Relaxed surfaces of YSiO2N (C2/c)

Miller indices refer to the conventional cell with roughly a = 7.0 Å, b = 12.1 Å, c = 18.3 Å, beta = 90.7°. A slab's termination, or an adsorbate's site, needn't be the most stable one. Unless it was free, the lattice is the bulk crystal's, which may come from another functional.

A (112) slab (36 N, 72 O, 36 Si and 36 Y atoms), relaxed in r2SCAN with the first 114 atoms held:
180
Lattice="7.0387 0 0 0.1173 22.0217 0 0 0 33.2795" pbc="T T F"
O 1.125 4.991 11.88
O 4.984 1.388 11.972
Si 3.114 8.701 12.001
O 5.039 15.892 12.04
N 6.51 8.644 12.072
O 1.132 12.428 12.238
Si 1.581 13.989 12.441
N 3.275 13.966 12.41
Y 7.092 16.693 12.39
Y 3.792 5.592 12.522
O 2.307 9.928 12.735
O 2.516 17.419 12.68
Si 4.196 2.563 12.8
N 0.805 2.595 12.937
O 6.244 20.822 12.906
O 6.029 6.285 13.178
N 3.97 7.906 13.229
Y 0.228 10.629 13.187
Si 5.671 7.878 13.331
Y 3.668 21.525 13.397
O 5.044 3.764 13.527
O 4.81 11.33 13.537
O 1.141 14.814 13.789
O 1.252 0.215 13.998
N 3.344 1.802 14.053
Y 0.032 4.526 14.083
Si 2.175 18.211 14.076
Si 1.643 1.796 14.174
Y 3.786 15.48 14.167
N 0.474 18.204 14.196
O 2.566 19.791 14.251
O 2.677 5.193 14.46
O 6.047 8.676 14.713
O 5.813 16.242 14.723
Si 5.186 12.128 14.919
Y 0.267 20.503 14.853
N 6.887 12.1 15.02
Y 3.59 9.377 15.063
O 4.828 13.721 15.072
N 3.013 17.411 15.312
O 4.731 21.206 15.344
Si 6.661 17.443 15.45
O 1.511 10.078 15.514
O 1.302 2.588 15.569
Y 7.065 14.414 15.727
N 0.543 6.04 15.839
Si 2.237 6.017 15.809
Y 3.765 3.313 15.86
O 2.687 7.578 16.012
O 5.818 4.114 16.209
Si 0.704 11.306 16.249
N 4.346 11.362 16.177
O 5.873 18.618 16.278
O 2.694 15.016 16.369
Y 0.154 8.286 16.64
N 0.561 16.613 16.604
Si 2.255 16.578 16.59
Y 3.732 19.297 16.64
Si 5.209 22.015 16.69
N 6.903 21.981 16.676
O 4.653 1.557 16.91
Si 6.642 5.267 17.031
O 1.591 19.976 17.002
N 3 5.21 17.102
O 1.529 12.458 17.07
O 4.66 8.994 17.268
N 6.804 10.532 17.44
Y 3.582 13.259 17.42
Si 5.11 10.555 17.471
Y 0.282 2.158 17.552
O 6.044 13.985 17.71
O 5.836 6.494 17.765
Si 0.803 21.151 17.83
O 2.733 17.388 17.936
N 4.451 21.183 17.968
O 2.519 2.851 18.208
Y 3.756 7.195 18.217
N 0.46 4.472 18.259
Si 2.16 4.445 18.361
Y 0.158 18.091 18.427
O 1.533 0.331 18.557
O 1.3 7.897 18.567
O 4.67 11.38 18.819
O 4.898 18.803 19.028
Y 3.56 1.092 19.113
Si 5.703 14.777 19.106
N 6.99 20.389 19.083
Y 0.276 12.046 19.197
N 4.002 14.771 19.227
Si 5.289 20.383 19.204
O 6.094 16.357 19.281
O 6.206 1.759 19.49
O 2.537 5.242 19.743
O 2.303 12.808 19.753
Si 1.676 8.694 19.949
Y 3.796 17.069 19.883
Y 0.08 5.943 20.093
N 3.377 8.666 20.051
O 1.318 10.287 20.102
N 6.542 13.977 20.342
O 1.22 17.772 20.374
O 5.039 6.645 20.544
Si 3.151 14.009 20.48
O 4.948 21.175 20.599
Si 5.765 2.583 20.839
Y 3.555 10.981 20.757
N 4.072 2.606 20.87
Y 0.372 21.901 20.89
O 6.215 4.144 21.042
O 2.308 0.68 21.239
N 0.836 7.928 21.207
Si 4.233 7.872 21.279
O 2.363 15.185 21.308
O 6.222 11.582 21.399
O 6.329 20.584 7.837
O 1.065 14.311 8.732
Si 5.675 21.56 8.958
N 3.975 21.561 9.136
O 5.812 1.166 9.246
Y 0.256 19.108 9.175
O 6.355 8.304 9.577
O 1.182 17.034 9.692
Si 1.632 15.435 9.762
O 2.228 19.548 9.828
Y 3.662 1.589 10.005
N 3.313 15.613 10.02
Y 7.047 13.007 10.124
O 1.286 2.561 10.292
N 6.516 20.889 10.332
Si 3.165 20.782 10.365
O 5.021 13.463 10.596
Si 5.74 9.348 10.659
Y 3.341 17.775 10.739
O 6.28 10.931 10.762
N 4.07 9.55 10.878
Y 0.364 6.944 10.951
O 2.298 0.02 11.176
Si 4.175 14.767 11.182
N 0.821 14.853 11.205
O 6.266 18.46 11.233
Y 0.079 0.854 11.257
O 2.363 7.406 11.325
Si 1.603 3.416 11.641
N 3.328 3.471 11.639
Y 3.894 11.695 11.639
N 4.081 19.975 11.564
Si 5.779 20.018 11.575
Y 3.453 4.877 21.64
N 4.019 13.101 21.641
Si 5.744 13.156 21.638
Si 1.685 18.575 21.704
N 3.383 18.619 21.715
O 4.983 9.166 21.954
Y 0.229 15.718 22.022
O 1.198 20.134 22.047
N 6.525 1.719 22.075
Si 3.171 1.805 22.097
O 5.049 16.552 22.104
Y 6.983 9.628 22.328
N 3.276 7.022 22.401
O 1.067 5.641 22.518
Y 4.123 20.819 22.54
Si 1.606 7.224 22.62
O 2.326 3.109 22.683
N 0.948 17.705 22.948
Si 4.299 17.812 22.914
O 6.061 14.011 22.987
Y 0.3 3.565 23.156
N 4.034 0.959 23.26
Y 3.685 14.983 23.274
Si 5.715 1.137 23.518
O 5.237 19.046 23.451
O 6.282 21.56 23.587
O 0.992 8.269 23.703
O 1.534 15.406 24.034
N 3.489 17.033 24.144
Y 0.169 19.486 24.104
Si 1.789 17.034 24.322
O 6.282 2.261 24.547
O 1.135 18.01 25.443

A (113) slab (36 N, 72 O, 36 Si and 36 Y atoms), relaxed in r2SCAN with the first 85 atoms held:
180
Lattice="7.0387 0 0 -3.4112 25.9478 0 0 0 29.9101" pbc="T T F"
Si -1.947 14.981 11.941
N -0.253 14.965 11.907
O 1.51 16.926 11.917
O -2.326 25.842 11.919
Y 3.738 11.541 12.022
O 6.187 5.96 12.217
Si 2.237 21.061 12.245
N 0.542 21.092 12.265
O -1.184 23.123 12.334
Y 3.563 17.644 12.415
O 1.281 12.161 12.501
O 4.813 3.189 12.8
O -1.013 18.299 12.841
Y 3.714 23.718 12.821
O 2.519 9.328 13.14
Y 0.237 3.845 13.226
O 1.572 24.314 13.307
Si 1.563 0.428 13.396
N 3.257 0.397 13.376
O 4.651 15.529 13.424
Y 0.062 9.948 13.619
O 2.29 4.563 13.724
N 4.053 6.524 13.734
Si 5.747 6.507 13.7
O 2.715 21.594 13.722
O 1.125 1.918 13.916
Y 0.258 16.109 13.923
Si 1.658 12.675 14.011
N 3.358 12.628 14.106
O -0.842 8 14.202
O 5.021 10.549 14.198
Y 0.14 22.189 14.34
Si 0.785 25.306 14.348
Si -1.354 18.806 14.364
O 1.299 14.208 14.47
N 3.984 18.776 14.481
N -2.606 25.311 14.489
O 2.285 16.749 14.616
Y 3.792 2.383 14.662
N -0.528 5.465 14.812
Si 3.114 5.534 14.753
O -0.963 20.322 14.842
Y 3.664 8.572 14.955
N 0.818 11.68 15.098
O -2.159 22.771 15.068
Si 4.215 11.61 15.157
Y 3.536 14.761 15.248
O 5.044 0.396 15.294
O 6.029 2.937 15.44
N -0.516 17.781 15.421
N -0.067 24.316 15.429
Si -1.768 24.287 15.546
Si 3.132 17.786 15.563
Y 3.777 20.904 15.57
O 2.307 6.596 15.712
O 1.132 9.145 15.708
N 3.97 4.517 15.804
Si 5.671 4.47 15.899
Y 0.032 1.036 15.987
O -0.835 15.227 15.994
Si 1.581 10.638 16.21
N 3.275 10.621 16.176
O 5.039 12.582 16.186
O 1.202 21.498 16.188
Y 0.228 7.197 16.291
O 2.677 1.616 16.486
Si -1.273 16.717 16.514
N 4.071 16.748 16.534
O 2.345 18.779 16.603
Y 0.053 13.3 16.684
O 4.81 7.817 16.77
O 2.516 13.955 17.11
Y 0.203 19.374 17.09
O -2.109 24.793 17.069
O 6.047 4.984 17.409
Y 0.354 25.449 17.495
O -1.938 19.97 17.576
N 3.375 22.001 17.645
O 1.141 11.185 17.693
Si 1.68 22.032 17.665
Y 3.59 5.604 17.888
O 5.818 0.219 17.993
N 0.543 2.18 18.003
Si 2.237 2.163 17.969
O -0.795 17.25 17.991
O 4.13 6.002 7.996
O 2.94 9.952 8.042
O 4.576 16.097 8.382
O 2.783 22.314 8.717
Y 3.927 8.142 8.914
O 1.056 2.435 9.125
N -0.437 4.952 9.126
Si 4.912 5.22 9.172
Si 2.324 10.758 9.286
O -1.138 8.826 9.467
N 0.635 10.966 9.454
Y 3.521 14.492 9.469
Si -1.885 16.969 9.613
O 2.767 12.354 9.675
Y 3.821 20.682 9.742
Si 0.521 3.755 9.925
N -0.205 17.098 9.902
O -2.302 18.577 9.869
O 1.496 14.877 9.998
Si 2.2 23.125 9.994
Y -0.018 0.887 10.201
N 4.281 3.963 10.186
O 4.778 6.538 10.269
N 0.522 23.241 10.284
Si -0.392 9.976 10.354
O -1.231 21.074 10.403
O 2.643 24.696 10.356
Y 0.015 6.833 10.478
N 3.018 9.883 10.621
Y 0.475 12.842 10.612
O 4.774 1.229 10.792
O 1.452 4.72 10.904
Si 0.641 15.999 10.851
N 4.363 16.139 10.925
Y -0.21 19.08 10.978
O 2.286 7.337 11.059
Si 5.034 2.835 11.195
N -0.308 2.874 11.187
N 2.991 22.197 11.244
O -1.239 11.093 11.27
Si -0.348 22.187 11.253
Y 0.503 25.248 11.347
O 4.478 13.582 11.389
Si 2.096 8.881 11.593
N 0.401 9.04 11.569
O 2.741 19.616 11.637
Y 3.376 5.461 11.676
Y 3.915 11.727 18.151
Si 5.203 8.296 18.286
O 1.196 23.466 18.321
N -0.153 8.272 18.407
O 1.52 6.192 18.475
Y 3.493 17.965 18.511
O 2.746 3.602 18.598
Si 2.26 14.422 18.637
Si 4.282 20.946 18.646
N 0.934 20.884 18.682
O -1.216 12.596 18.778
N 0.584 14.49 18.78
O 4.791 9.795 18.921
Y -2.935 24.041 18.889
N 2.972 1.028 19.008
Si 6.689 1.14 19.05
Y -0.104 4.225 19.193
N 4.393 7.227 19.315
O 2.74 15.901 19.33
Si 0.677 7.196 19.467
Y 0.464 10.284 19.525
O -1.87 22.041 19.497
O 1.322 18.39 19.602
N 3.416 19.887 19.636
N 3.018 13.306 19.651
Y 0.234 16.487 19.697
Si -0.315 13.455 19.83
O 5.843 2.278 19.898
Si 1.739 20.008 19.934
N 0.496 0.055 20.018
O -0.809 24.527 20.063
Y 0.105 22.453 20.159
Si 2.175 0.183 20.307
O 4.63 4.76 20.264
O 1.536 8.351 20.292
Y 3.814 2.626 20.447
N -0.231 6.164 20.425
O 2.647 10.826 20.522
Si 5.131 6.302 20.619
N 0.533 12.335 20.742
O -1.12 14.68 20.664
Y 3.567 8.737 20.773
Si 2.215 12.368 20.906
Y 3.848 14.698 21.158
O 1.15 20.786 21.221
O 2.757 1.042 21.552
O 4.514 7.133 21.87
O 2.912 13.11 22.183

A (021) slab (24 N, 48 O, 24 Si and 24 Y atoms), relaxed in r2SCAN with the first 49 atoms held:
120
Lattice="7.0296 0 0 -3.2431 19.1829 0 0 0 28.5628" pbc="T T F"
O 1.156 1.203 11.855
Y 0.068 6.953 12.043
O -1.232 12.711 11.959
O 2.206 6.212 12.234
Y 3.788 11.846 12.37
Si 1.544 9.595 12.546
N -0.646 4.698 12.582
Si 2.989 4.828 12.637
N 3.238 9.519 12.564
O 1.133 11.171 12.726
O -2.145 17.686 12.747
N 0.466 14.483 12.942
Y 0.204 16.843 12.932
O 2.147 3.507 13.116
Si 2.166 14.485 13.052
Y 0.138 2.57 13.309
O 2.552 16.058 13.293
O 4.512 1.817 13.432
O 1.055 8.487 13.652
Y 3.583 7.587 13.934
Si 5.621 5.149 14.037
N 3.927 5.22 14.006
O 2.494 13.367 14.209
O -0.919 6.699 14.251
Y 0.136 12.5 14.281
O 1.19 18.3 14.312
O 4.807 11.632 14.354
Si 4.923 0.667 14.526
N 6.617 0.596 14.557
Y 3.719 17.412 14.629
O -0.783 16.512 14.911
O 6.033 3.999 15.131
Y 3.377 3.246 15.254
O 4.749 8.941 15.27
O 1.368 2.309 15.447
Si 5.136 10.514 15.511
Y 0.068 8.156 15.63
N -0.195 10.516 15.621
O 2.416 7.313 15.816
O -0.861 13.828 15.837
Si 0.526 0.988 15.925
N 4.16 1.118 15.981
Si -1.273 15.404 16.017
N 4.063 15.48 15.999
Y 3.513 13.153 16.193
O -1.935 18.787 16.329
Y 0.204 18.046 16.52
O 1.504 12.288 16.604
O 2.359 4.614 16.707
O 0.722 0.044 7.852
O 1.34 9.685 8.541
O -2.1 16.382 8.528
Y 3.321 10.516 8.667
Si -1.816 18.018 8.675
N -0.119 17.97 8.763
O 2.452 14.727 9.059
Y 0.115 15.757 9.101
Y 6.838 1.103 9.548
O 1.448 6.924 9.541
Si 1.595 8.515 9.688
N 3.344 8.663 9.811
O 4.827 0.628 9.948
O 2.554 11.985 9.908
O 5.734 5.648 10.116
Si 0.761 18.404 10.113
Y 3.596 6.342 10.204
N 0.419 13.507 10.182
Si 2.122 13.585 10.159
N -2.605 18.322 10.227
Y 3.689 16.103 10.491
O 1.558 16.981 10.472
Y 0.048 11.262 10.643
O 6.124 2.903 10.66
O 4.989 10.436 10.692
O -1.167 15.434 11.029
Si 5.579 4.362 11.103
N 0.795 9.091 11.087
N 3.83 4.272 11.247
Si 4.186 9.086 11.231
N -0.093 18.771 11.532
Y 3.502 1.888 11.584
N 2.946 13.965 11.598
Si -0.415 14.076 11.572
Si -1.78 18.764 11.63
O 4.932 7.72 11.712
O 2.414 17.347 16.758
Si 2.011 6.227 16.947
N 4.325 10.972 16.916
N 0.316 6.234 17.002
Si 0.686 10.977 17.028
Y -0.258 3.932 17.161
N 6.718 1.565 17.289
Si 3.074 15.895 17.336
Si 4.993 1.465 17.449
N -0.577 16.033 17.406
O 1.39 9.542 17.492
O 2.081 14.642 17.505
O 4.574 3.038 17.74
O -1.327 8.088 17.995
Y 3.563 9.018 18.169
N 2.812 6.709 18.339
Si -1.882 11.551 18.342
O 4.804 13.13 18.309
Y 0.066 13.955 18.29
Si -0.545 6.69 18.42
N -0.163 11.456 18.405
O 4.74 0.253 18.461
Y 3.693 18.559 18.454
O 5.617 5.303 18.608
N 3.922 16.361 18.712
Si -1.384 16.422 18.909
Y 3.618 4.766 19.036
O -1.265 18.058 19.052
Y 0.054 9.37 19.473
O 4.788 10.381 19.455
N 0.314 7.096 19.774
O -0.656 15.33 19.845
Si 2.002 7.04 19.888
O 2.316 8.656 20.063
O 2.691 5.8 20.692

A (010) slab (24 N, 48 O, 24 Si and 24 Y atoms), relaxed in r2SCAN with the first 52 atoms held:
120
Lattice="7.0296 0 0 0.2716 18.1877 0 0 0 27.9103" pbc="T T F"
Y 3.719 13.641 11.743
O 5.797 10.033 11.821
O 5.857 12.878 11.797
O 1.58 14.404 11.797
O 1.64 17.249 11.821
Y 3.377 0.012 11.935
Y 3.788 9.082 11.935
N 3.005 11.331 11.949
Si 6.639 11.437 11.854
Si 0.798 15.845 11.854
N 4.432 15.951 11.949
O 6.033 0.765 12.058
O 6.111 3.604 12.082
Y 3.583 4.547 12.064
O 1.055 5.49 12.082
O 1.133 8.329 12.058
N 0.466 11.4 13.316
N 6.971 15.881 13.316
Si 2.166 11.367 13.421
Si 5.272 15.914 13.421
O 2.359 0.846 13.748
O 4.807 8.248 13.748
O 2.416 3.689 13.761
O 4.749 5.405 13.761
Y 0.068 4.547 13.853
Y 0 0 13.955
Y 0.136 9.094 13.955
O 2.552 12.782 14.149
Y 0.204 13.641 14.057
O 4.885 14.499 14.149
O 2.494 9.94 14.162
O 4.943 17.342 14.162
Si 2.03 2.273 14.49
Si 5.136 6.821 14.49
N 0.33 2.306 14.595
N 6.835 6.787 14.595
O 6.247 12.698 15.828
Y 3.719 13.641 15.846
O 1.19 14.583 15.828
O 6.168 9.859 15.852
O 1.269 17.423 15.852
N 2.869 2.237 15.962
N 4.296 6.857 15.962
Y 3.513 9.105 15.975
Y 3.924 18.176 15.975
O 5.661 0.939 16.09
Si 6.503 2.343 16.056
O 5.721 3.784 16.113
O 1.444 5.31 16.113
Si 0.662 6.751 16.056
O 1.504 8.155 16.09
Y 3.583 4.547 16.168
O 5.858 0.774 7.686
O 5.875 3.745 7.693
O 1.405 5.397 7.728
O 0.89 8.257 7.784
Y 3.838 0.109 8.04
Y 3.549 4.722 8.082
Si 5.593 2.304 8.334
Si 1.663 6.958 8.321
N 3.852 2.221 8.411
N 3.368 6.854 8.475
Y 0.094 4.694 9.548
O 2.161 0.809 9.75
O 4.895 14.47 9.739
O 4.799 17.326 9.74
N 6.371 2.21 9.843
Y 0.177 8.989 9.776
O 2.501 12.799 9.795
Si 2.963 2.285 9.869
O 2.199 3.711 9.873
O 4.899 5.301 9.903
N 0.879 6.802 9.866
Si 4.211 6.862 9.934
O 2.543 9.804 9.89
Y 0.315 13.56 10.021
Y 0.059 0.072 10.1
O 5.205 8.097 10.189
Si 2.212 11.284 10.414
N 0.477 11.388 10.402
Si 5.246 15.867 10.434
N 6.958 15.961 10.393
N 3.899 2.209 11.284
Si 5.617 2.255 11.368
N 3.269 6.787 11.385
Si 1.567 6.868 11.398
Si 5.753 11.349 16.542
N 3.405 15.881 16.526
Si 1.702 15.962 16.512
N 4.035 11.303 16.626
Si 2.077 2.19 17.497
N 0.341 2.294 17.509
Si 5.11 6.774 17.476
N 6.822 6.867 17.518
O 5.341 17.191 17.721
Y 0.195 9.166 17.81
Y 0.179 4.466 17.89
O 2.407 0.71 18.02
Si 3.099 11.379 18.041
O 2.335 12.805 18.037
O 5.034 14.395 18.008
N 1.015 15.896 18.044
Si 4.347 15.956 17.976
O 2.365 3.705 18.116
N 6.507 11.304 18.067
Y 0.313 18.083 18.134
O 4.759 5.376 18.172
O 4.663 8.233 18.17
O 2.297 9.902 18.16
Y 0.23 13.788 18.362
N 3.504 15.948 19.436
N 3.988 11.315 19.499
Si 5.729 11.398 19.577
Si 1.799 16.052 19.59
Y 3.684 13.816 19.828
Y 3.974 9.203 19.87
O 1.026 17.351 20.126
O 5.994 9.868 20.224
O 6.01 12.839 20.217
O 1.541 14.491 20.182
